Relaxed surfaces of BaWO4 (I41/a)

Miller indices refer to the conventional cell with roughly a = 5.6 Å, c = 12.7 Å. A slab's termination, or an adsorbate's site, needn't be the most stable one. Unless it was free, the lattice is the bulk crystal's, which may come from another functional.

A (001) slab (4 Ba, 16 O and 4 W atoms), relaxed in r2SCAN+rVV10:
24
Lattice="5.6145 0 0 0 5.6145 0 0 0 27.2274" pbc="T T F"
O 4.422 3.409 8.019
O 1.192 5.013 8.019
Ba 2.807 1.404 8.899
W 0 4.211 9.043
O 0.84 2.917 9.981
O 4.774 5.504 9.981
O 3.567 2.909 11.01
O 2.047 5.513 11.01
W 2.807 4.211 11.977
Ba 0 1.404 12.072
O 1.537 3.5 13
O 4.077 4.921 13
O 1.537 0.693 14.227
O 4.077 2.114 14.227
Ba 0 4.211 15.156
W 2.807 1.404 15.25
O 3.567 0.102 16.218
O 2.047 2.705 16.218
O 0.84 0.11 17.246
O 4.774 2.697 17.246
W 0 1.404 18.185
Ba 2.807 4.211 18.328
O 4.422 0.601 19.208
O 1.192 2.206 19.208

A (101) slab (4 Ba, 16 O and 4 W atoms), relaxed in r2SCAN+rVV10:
24
Lattice="5.6145 0 0 -2.8072 6.8861 0 0 0 24.7718" pbc="T T F"
O 2.417 3.41 7.974
Ba 4.142 1.392 8.134
O 0.798 5.769 8.355
O 0.78 0.086 8.832
W 1.344 4.259 9.101
O -0.075 3.196 9.395
O 2.756 1.497 10.317
W 1.414 0.32 10.463
O 2.156 4.599 10.663
O -0.728 5.727 11.213
O 0.086 0.94 11.479
Ba 4.202 3.198 11.832
Ba 1.413 5.996 12.939
O 2.722 1.368 13.293
O 0.728 3.467 13.558
O 3.458 4.595 14.109
W 1.393 1.989 14.309
O 0.051 0.812 14.455
O 0.075 5.999 15.376
W -1.344 4.936 15.671
O 2.027 2.223 15.94
O -0.798 3.426 16.417
Ba 4.279 0.916 16.638
O 3.197 5.784 16.798

A (112) slab (8 Ba, 32 O and 8 W atoms), relaxed in r2SCAN+rVV10:
48
Lattice="7.4363 0 0 0 7.9401 0 0 0 29.3397" pbc="T T F"
O 3.805 0.7 8.002
O 7.156 0.374 8.832
O 1.882 6.421 9.048
O 6.642 5.442 9.374
W 4.002 1.069 9.671
Ba 0.185 2.87 9.657
Ba 4.022 5.114 9.724
W 0.286 6.863 9.661
O 5.042 2.549 9.786
O 2.39 1.535 10.323
O 4.623 7.546 10.539
O 1.774 4.467 11.248
O 0.359 7.245 11.417
O 4.947 4.443 12.134
O 7.153 2.556 12.285
O 4.492 1.596 12.77
Ba 1.856 0.976 12.97
W 5.566 2.998 12.978
W 1.83 4.938 12.97
Ba 5.574 6.984 13.012
O 2.894 6.358 13.139
O 0.223 5.325 13.645
O 2.462 3.546 13.887
O 7.095 0.612 14.62
O 5.658 3.358 14.72
O 2.855 0.425 15.453
O 5.094 6.585 15.694
O 2.423 5.552 16.2
Ba 7.179 4.926 16.328
W 7.187 0.972 16.361
Ba 3.461 2.994 16.369
W 3.487 6.973 16.37
O 0.824 2.374 16.57
O 5.6 1.415 17.055
O 0.37 7.467 17.206
O 4.958 4.666 17.923
O 3.543 7.443 18.091
O 0.693 4.364 18.801
O 2.927 2.435 19.017
O 0.275 1.421 19.554
Ba 1.295 6.796 19.615
Ba 5.131 1.1 19.682
W 1.315 2.901 19.668
W 5.031 5.047 19.678
O 6.111 6.468 19.966
O 3.435 5.489 20.292
O 5.597 3.596 20.508
O 1.512 3.271 21.338

A (114) slab (10 Ba, 40 O and 10 W atoms), relaxed in r2SCAN+rVV10:
60
Lattice="7.9401 0 0 3.97 10.1283 0 0 0 30.2202" pbc="T T F"
O 8.093 4.962 8.104
Ba 2.917 4.912 9.547
W 7.217 4.831 9.61
O 5.61 5.709 9.677
O 7.645 8.043 9.793
O 6.923 3.112 9.873
O 10.546 7.475 10.183
O 3.161 2.433 10.412
Ba 5.171 8.152 10.747
O 8.485 5.334 10.793
W 9.067 8.336 10.8
O 9.389 10.065 10.76
O 2.393 0.088 11.991
W 2.87 1.813 12.038
Ba 6.825 1.709 12.077
O 3.572 4.995 12.154
O 8.643 7.876 12.485
O 1.459 2.696 12.675
O 6.361 4.291 12.715
O 11.467 9.214 12.764
O 4.316 2.011 13.083
O 5.464 6.954 13.121
W 4.963 5.241 13.248
Ba 8.931 5.269 13.333
W 10.999 8.747 14.419
Ba 7.002 8.83 14.432
O 10.63 7.004 14.523
O 7.448 1.86 14.749
O 4.545 4.711 14.898
O 9.567 9.698 14.91
O 2.343 1.221 15.31
O 7.365 6.209 15.322
O 4.462 9.059 15.471
O 9.221 3.916 15.697
Ba 4.908 2.09 15.788
W 0.911 2.173 15.801
Ba 2.98 5.65 16.887
W 6.947 5.679 16.973
O 6.446 3.966 17.1
O 7.594 8.909 17.138
O 8.384 1.706 17.456
O 5.55 6.629 17.505
O 10.451 8.223 17.546
O 3.267 3.044 17.736
O 8.338 5.925 18.066
Ba 5.085 9.21 18.143
O 5.547 0.704 18.229
W 9.041 9.106 18.183
W 2.843 2.584 19.421
O 3.426 5.586 19.427
O 2.521 0.855 19.46
Ba 6.739 2.768 19.473
O 8.749 8.487 19.809
O 1.364 3.444 20.038
O 4.987 7.807 20.347
O 4.265 2.877 20.427
O 6.3 5.21 20.543
W 4.693 6.089 20.61
Ba 8.993 6.007 20.673
O 3.817 5.957 22.116

A (001) slab (6 Ba, 24 O and 6 W atoms), relaxed in r2SCAN+rVV10 with the first 16 atoms held:
36
Lattice="5.6145 0 0 0 5.6145 0 0 0 33.5153" pbc="T T F"
O 1.516 3.493 13.04
O 4.099 4.929 13.04
O 1.516 0.685 14.188
O 4.099 2.122 14.188
W 2.807 1.404 15.186
Ba 0 4.211 15.186
O 3.525 0.112 16.184
O 2.089 2.695 16.184
O 0.718 0.112 17.332
O 4.896 2.695 17.332
W 0 1.404 18.33
Ba 2.807 4.211 18.33
O 4.323 0.685 19.327
O 1.292 2.122 19.327
O 4.323 3.493 20.476
O 1.292 4.929 20.476
O 4.411 3.414 8.013
O 1.203 5.008 8.013
Ba 2.807 1.404 8.918
W 0 4.211 9.029
O 0.826 2.912 9.971
O 4.788 5.509 9.971
O 3.547 2.918 11.049
O 2.068 5.504 11.049
W 2.807 4.211 12.037
Ba 0 1.404 12.063
Ba 2.807 1.404 21.453
W 0 4.211 21.478
O 0.74 2.918 22.466
O 4.875 5.504 22.466
O 3.634 2.912 23.545
O 1.981 5.509 23.545
W 2.807 4.211 24.486
Ba 0 1.404 24.598
O 1.604 3.414 25.502
O 4.01 5.008 25.502
